Relaxed structures from a DFT study of TiH(NH2)F adsorbed on N/Ti-terminated TiN(100)

They can include metastable forms and reference structures, such as a clean host or a free molecule. Learned potentials proposed many of the starting structures, and made any amorphous part.

A slab (FH3N49Ti49), relaxed in rev-vdW-DF2 with the first 48 atoms held:
102
Lattice="10.7848 0 0 -4.148 9.9552 0 0 0 22.5" pbc="T T F"
N 0.01 0 6
Ti 2.084 0.415 6
N 4.158 0.83 6
Ti 6.232 1.244 6
N 8.306 1.659 6
Ti -0.405 2.074 6
N 1.669 2.489 6
Ti 3.743 2.904 6
N 5.817 3.318 6
Ti 7.891 3.733 6
N -0.82 4.148 6
Ti 1.254 4.563 6
N 3.328 4.978 6
Ti 5.402 5.392 6
N 7.476 5.807 6
Ti -1.234 6.222 6
N 0.84 6.637 6
Ti 2.914 7.052 6
N 4.988 7.466 6
Ti 7.062 7.881 6
N -1.649 8.296 6
Ti 0.425 8.711 6
N 2.499 9.126 6
Ti 4.573 9.54 6
Ti 0.01 0 8.115
N 2.084 0.415 8.115
Ti 4.158 0.83 8.115
N 6.232 1.244 8.115
Ti 8.306 1.659 8.115
N -0.405 2.074 8.115
Ti 1.669 2.489 8.115
N 3.743 2.904 8.115
Ti 5.817 3.318 8.115
N 7.891 3.733 8.115
Ti -0.82 4.148 8.115
N 1.254 4.563 8.115
Ti 3.328 4.978 8.115
N 5.402 5.392 8.115
Ti 7.476 5.807 8.115
N -1.234 6.222 8.115
Ti 0.84 6.637 8.115
N 2.914 7.052 8.115
Ti 4.988 7.466 8.115
N 7.062 7.881 8.115
Ti -1.649 8.296 8.115
N 0.425 8.711 8.115
Ti 2.499 9.126 8.115
N 4.573 9.54 8.115
Ti 2.068 0.442 10.228
N 4.158 0.83 10.239
Ti 6.248 1.247 10.223
Ti 3.713 2.893 10.228
N 5.816 3.318 10.241
Ti 7.92 3.723 10.236
N -0.817 4.144 10.246
Ti 1.24 4.534 10.235
N 3.328 4.977 10.241
Ti 5.41 5.391 10.208
N 7.478 5.803 10.239
Ti -1.235 6.207 10.217
N 0.841 6.634 10.241
Ti 2.916 7.053 10.21
N 4.988 7.466 10.24
Ti 7.061 7.881 10.21
N -1.649 8.299 10.239
Ti 0.422 8.714 10.21
N 2.497 9.124 10.238
Ti 4.577 9.555 10.223
N 0.01 0.004 10.255
N 8.306 1.661 10.252
Ti -0.399 2.079 10.325
N 1.667 2.487 10.252
Ti 4.171 0.814 12.225
Ti 5.803 3.33 12.227
Ti 3.333 4.992 12.227
Ti 7.461 5.808 12.231
Ti 0.855 6.651 12.229
Ti 4.978 7.456 12.23
Ti -1.636 8.287 12.227
Ti 2.497 9.107 12.229
Ti 8.21 1.63 12.315
Ti -0.829 4.234 12.32
Ti 6.661 9.884 12.281
N 2.101 0.394 12.369
N 6.21 1.236 12.379
N -0.415 2.077 12.372
Ti 1.745 2.498 12.369
N 3.765 2.909 12.381
N 7.865 3.741 12.357
N 1.278 4.587 12.361
N 5.402 5.394 12.38
N -1.235 6.237 12.383
N 2.915 7.051 12.383
N 7.062 7.875 12.385
N 0.426 8.706 12.38
N 4.563 9.519 12.363
H -0.716 3.888 14.205
Ti -0.472 2.094 14.271
F 8.519 1.563 14.581
N 1.518 2.356 14.623
H 2.146 1.613 14.943
H 1.809 3.228 15.078

A slab (FH3N49Ti49), relaxed in rev-vdW-DF2 with the first 48 atoms held:
102
Lattice="10.7848 0 0 -4.148 9.9552 0 0 0 22.5" pbc="T T F"
N 0.01 0 6
Ti 2.084 0.415 6
N 4.158 0.83 6
Ti 6.232 1.244 6
N 8.306 1.659 6
Ti -0.405 2.074 6
N 1.669 2.489 6
Ti 3.743 2.904 6
N 5.817 3.318 6
Ti 7.891 3.733 6
N -0.82 4.148 6
Ti 1.254 4.563 6
N 3.328 4.978 6
Ti 5.402 5.392 6
N 7.476 5.807 6
Ti -1.234 6.222 6
N 0.84 6.637 6
Ti 2.914 7.052 6
N 4.988 7.466 6
Ti 7.062 7.881 6
N -1.649 8.296 6
Ti 0.425 8.711 6
N 2.499 9.126 6
Ti 4.573 9.54 6
Ti 0.01 0 8.115
N 2.084 0.415 8.115
Ti 4.158 0.83 8.115
N 6.232 1.244 8.115
Ti 8.306 1.659 8.115
N -0.405 2.074 8.115
Ti 1.669 2.489 8.115
N 3.743 2.904 8.115
Ti 5.817 3.318 8.115
N 7.891 3.733 8.115
Ti -0.82 4.148 8.115
N 1.254 4.563 8.115
Ti 3.328 4.978 8.115
N 5.402 5.392 8.115
Ti 7.476 5.807 8.115
N -1.234 6.222 8.115
Ti 0.84 6.637 8.115
N 2.914 7.052 8.115
Ti 4.988 7.466 8.115
N 7.062 7.881 8.115
Ti -1.649 8.296 8.115
N 0.425 8.711 8.115
Ti 2.499 9.126 8.115
N 4.573 9.54 8.115
Ti 2.07 0.386 10.235
N 4.157 0.829 10.241
Ti 6.239 1.243 10.208
N 8.307 1.655 10.239
Ti -0.405 2.06 10.217
N 1.67 2.486 10.241
Ti 3.745 2.905 10.21
N 5.817 3.318 10.24
Ti 7.892 3.733 10.21
N -0.819 4.151 10.239
Ti 1.251 4.565 10.21
N 3.327 4.976 10.238
Ti 5.407 5.407 10.222
Ti -1.251 6.248 10.227
N 0.84 6.637 10.239
Ti 2.93 7.056 10.222
Ti 0.395 8.7 10.227
N 2.497 9.125 10.241
Ti 4.601 9.53 10.236
N -4.136 9.952 10.246
N 7.477 5.811 10.255
N 4.988 7.468 10.252
Ti 7.067 7.886 10.326
N -1.652 8.294 10.252
Ti 4.163 0.844 12.227
Ti 8.291 1.66 12.231
Ti 1.684 2.503 12.229
Ti 5.808 3.309 12.23
Ti -0.806 4.138 12.227
Ti 3.327 4.96 12.228
Ti 0.853 6.621 12.225
Ti 2.484 9.137 12.226
Ti 0.002 0.086 12.32
Ti 7.49 5.736 12.28
Ti 4.893 7.437 12.314
N 2.108 0.439 12.361
N 6.231 1.246 12.38
N -0.406 2.089 12.383
N 3.745 2.903 12.383
N 7.891 3.727 12.385
N 1.255 4.559 12.38
N 5.393 5.371 12.363
N -1.217 6.201 12.369
N 2.891 7.043 12.38
N 7.051 7.885 12.371
Ti -1.574 8.305 12.37
N 0.447 8.717 12.381
N 4.546 9.549 12.357
H -4.027 9.698 14.205
Ti 6.994 7.901 14.271
F 5.199 7.373 14.582
N -1.799 8.159 14.621
H -1.175 7.412 14.936
H -1.502 9.027 15.081

A slab (FH3N49Ti49, net moment 0.7 μB), relaxed in rev-vdW-DF2 with the first 48 atoms held:
102
Lattice="10.7848 0 0 -4.148 9.9552 0 0 0 22.5" pbc="T T F"
N 0.01 0 6
Ti 2.084 0.415 6
N 4.158 0.83 6
Ti 6.232 1.244 6
N 8.306 1.659 6
Ti -0.405 2.074 6
N 1.669 2.489 6
Ti 3.743 2.904 6
N 5.817 3.318 6
Ti 7.891 3.733 6
N -0.82 4.148 6
Ti 1.254 4.563 6
N 3.328 4.978 6
Ti 5.402 5.392 6
N 7.476 5.807 6
Ti -1.234 6.222 6
N 0.84 6.637 6
Ti 2.914 7.052 6
N 4.988 7.466 6
Ti 7.062 7.881 6
N -1.649 8.296 6
Ti 0.425 8.711 6
N 2.499 9.126 6
Ti 4.573 9.54 6
Ti 0.01 0 8.115
N 2.084 0.415 8.115
Ti 4.158 0.83 8.115
N 6.232 1.244 8.115
Ti 8.306 1.659 8.115
N -0.405 2.074 8.115
Ti 1.669 2.489 8.115
N 3.743 2.904 8.115
Ti 5.817 3.318 8.115
N 7.891 3.733 8.115
Ti -0.82 4.148 8.115
N 1.254 4.563 8.115
Ti 3.328 4.978 8.115
N 5.402 5.392 8.115
Ti 7.476 5.807 8.115
N -1.234 6.222 8.115
Ti 0.84 6.637 8.115
N 2.914 7.052 8.115
Ti 4.988 7.466 8.115
N 7.062 7.881 8.115
Ti -1.649 8.296 8.115
N 0.425 8.711 8.115
Ti 2.499 9.126 8.115
N 4.573 9.54 8.115
N 4.154 0.83 10.246
Ti 6.231 1.247 10.211
N 8.311 1.662 10.238
Ti -0.377 2.058 10.235
Ti 3.726 2.902 10.223
N 5.819 3.321 10.234
Ti 7.898 3.729 10.209
N -0.818 4.149 10.245
Ti 1.258 4.546 10.226
N 3.328 4.98 10.238
Ti 5.402 5.391 10.21
N 7.477 5.81 10.242
Ti -1.236 6.249 10.227
N 0.837 6.635 10.24
Ti 2.904 7.048 10.209
N 4.989 7.466 10.24
Ti 7.086 7.904 10.234
Ti 0.39 8.711 10.225
N 2.498 9.123 10.238
Ti 4.594 9.549 10.222
N -4.138 9.954 10.24
Ti 2.068 0.408 10.333
N 1.669 2.484 10.252
N -1.65 8.299 10.252
Ti 4.255 0.861 12.241
Ti 8.288 1.674 12.227
Ti 5.824 3.34 12.224
Ti -0.834 4.154 12.231
Ti 3.343 4.987 12.232
Ti 7.466 5.799 12.23
Ti 0.856 6.628 12.227
Ti 4.975 7.446 12.226
Ti 2.509 9.113 12.223
Ti 1.678 2.566 12.345
Ti 6.54 9.928 12.315
N 2.083 0.428 12.391
N 6.239 1.252 12.382
N -0.426 2.086 12.358
N 3.771 2.919 12.363
N 7.892 3.738 12.379
N 1.258 4.577 12.391
N 5.404 5.393 12.382
N -1.23 6.203 12.381
N 2.914 7.051 12.38
N 7.041 7.859 12.373
Ti -1.631 8.233 12.372
N 0.442 8.717 12.377
N 4.528 9.53 12.358
Ti 1.693 0.367 14.266
H 1.865 2.204 14.308
F 10.652 0.025 14.553
N -1.541 8.533 14.61
H -0.559 8.417 14.871
H -2.093 7.869 15.164

A slab (FH3N49Ti49, net moment 0.7 μB), relaxed in rev-vdW-DF2 with the first 48 atoms held:
102
Lattice="10.7848 0 0 -4.148 9.9552 0 0 0 22.5" pbc="T T F"
N 0.01 0 6
Ti 2.084 0.415 6
N 4.158 0.83 6
Ti 6.232 1.244 6
N 8.306 1.659 6
Ti -0.405 2.074 6
N 1.669 2.489 6
Ti 3.743 2.904 6
N 5.817 3.318 6
Ti 7.891 3.733 6
N -0.82 4.148 6
Ti 1.254 4.563 6
N 3.328 4.978 6
Ti 5.402 5.392 6
N 7.476 5.807 6
Ti -1.234 6.222 6
N 0.84 6.637 6
Ti 2.914 7.052 6
N 4.988 7.466 6
Ti 7.062 7.881 6
N -1.649 8.296 6
Ti 0.425 8.711 6
N 2.499 9.126 6
Ti 4.573 9.54 6
Ti 0.01 0 8.115
N 2.084 0.415 8.115
Ti 4.158 0.83 8.115
N 6.232 1.244 8.115
Ti 8.306 1.659 8.115
N -0.405 2.074 8.115
Ti 1.669 2.489 8.115
N 3.743 2.904 8.115
Ti 5.817 3.318 8.115
N 7.891 3.733 8.115
Ti -0.82 4.148 8.115
N 1.254 4.563 8.115
Ti 3.328 4.978 8.115
N 5.402 5.392 8.115
Ti 7.476 5.807 8.115
N -1.234 6.222 8.115
Ti 0.84 6.637 8.115
N 2.914 7.052 8.115
Ti 4.988 7.466 8.115
N 7.062 7.881 8.115
Ti -1.649 8.296 8.115
N 0.425 8.711 8.115
Ti 2.499 9.126 8.115
N 4.573 9.54 8.115
Ti 2.056 0.431 10.234
N 4.153 0.827 10.238
Ti 6.233 1.242 10.211
N 8.31 1.659 10.246
N 1.669 2.49 10.241
Ti 3.722 2.895 10.222
N 5.818 3.32 10.238
Ti 7.926 3.733 10.225
Ti 1.23 4.54 10.234
N 3.327 4.978 10.24
Ti 5.411 5.396 10.209
N 7.478 5.809 10.24
Ti -1.233 6.196 10.227
N 0.839 6.634 10.243
Ti 2.913 7.053 10.21
N 4.988 7.464 10.238
Ti 7.058 7.898 10.225
N -1.651 8.295 10.245
Ti 0.418 8.714 10.209
N 2.497 9.123 10.235
Ti 4.59 9.542 10.223
N 0.01 0.005 10.253
Ti -0.389 2.081 10.333
N -0.819 4.146 10.252
Ti 4.176 0.815 12.227
Ti 8.209 1.628 12.24
Ti 5.807 3.331 12.223
Ti 3.341 4.998 12.226
Ti 7.46 5.816 12.227
Ti 0.85 6.646 12.23
Ti 4.973 7.457 12.232
Ti -1.635 8.29 12.231
Ti 2.492 9.104 12.224
Ti 1.775 2.516 12.315
Ti 6.638 9.879 12.346
N 2.105 0.403 12.358
N 6.225 1.237 12.382
N -0.405 2.061 12.391
N 3.787 2.914 12.358
N 7.873 3.727 12.377
Ti -0.838 4.211 12.373
N 1.274 4.585 12.374
N 5.402 5.393 12.38
N -1.239 6.241 12.381
N 2.912 7.051 12.382
N 7.057 7.867 12.39
N 0.424 8.707 12.379
N 4.544 9.525 12.363
H 10.6 0.287 14.313
Ti -0.014 2.122 14.267
F 1.812 2.461 14.555
N -0.938 3.906 14.611
H 8.862 4.012 14.864
H -0.398 4.572 15.175
